W5Se2 (I4/mmm)

This crystal was derived from Nb5Se2 (I4/mmm; itself a constructed crystal) by replacing Nb by W.

Method
The geometry is from rVV10 (420 eV cutoff) under symmetry constraints. Values from the hybrid HSE06+D3(BJ) and r2SCAN+D3(BJ) follow a separate relaxation.

Computing times, on virtual CPUs of a shared AMD EPYC server
Method | k-points | One run
rVV10 | 10×10×10 | 49 s on 1 CPU
r2SCAN+D3(BJ) | 10×10×10 | 45 s on 1 CPU
HSE12 | 8×8×8 | 37 s on 8 CPUs
HSE06+D3(BJ) | 8×8×8 | 30 s on 8 CPUs
One run is the wall time to compute the 7-atom cell from scratch, at fixed geometry with those k-points, plus any analysis of its bands, orbitals and charges, which differs between methods.

HSE06+D3(BJ): In tests on layered crystals, this functional made a layer's own lattice about 1% too small, and put the layers about 3% too close. HSE06+D3(BJ) tends to make a metal's bands too wide and its moments too large, so a GGA is often nearer to measurement. The density of states is a broadened average over interpolated bands, and can be 20% or more from the value at the Fermi level itself. The geometry comes from the rVV10 functional, which tends to make lattice constants too large, by up to about 3%.

Structure
The crystal is tetragonal (I4/mmm). Its primitive cell in POSCAR format:
W5Se2
1.0
0 -3.2012 0
-3.2012 0 0
1.6006 -1.6006 -12.3722
Se W
2 5
Direct
0.311 0.689 0.378
0.689 0.311 0.622
0 0 0
0.1297 0.8703 0.7406
0.8703 0.1297 0.2594
0.4371 0.5629 0.1259
0.5629 0.4371 0.8741

Properties
Formation energy (eV/atom): rVV10 gives 0.095, HSE06+D3(BJ) gives 0.076, r2SCAN+D3(BJ) gives 0.056
Volume per atom (Å³): rVV10 gives 18.11, HSE06+D3(BJ) gives 16.39, r2SCAN+D3(BJ) gives 17.24
Bulk modulus (GPa): rVV10 gives 105, HSE06+D3(BJ) gives 160, r2SCAN+D3(BJ) gives 119
Density of states at E_F (states/eV per atom): rVV10 gives 0.56, HSE06+D3(BJ) gives 0.35, r2SCAN+D3(BJ) gives 0.49
Shear modulus (GPa): rVV10 gives 42, HSE06+D3(BJ) gives 49, r2SCAN+D3(BJ) gives 44

It has no band gap in rVV10, and the states at the Fermi level are mainly W d. It has none in HSE12 or HSE06+D3(BJ) either.

Stability
At 0 K, rVV10 finds no imaginary vibration at the zone centre. In rVV10 it is unstable against its elements.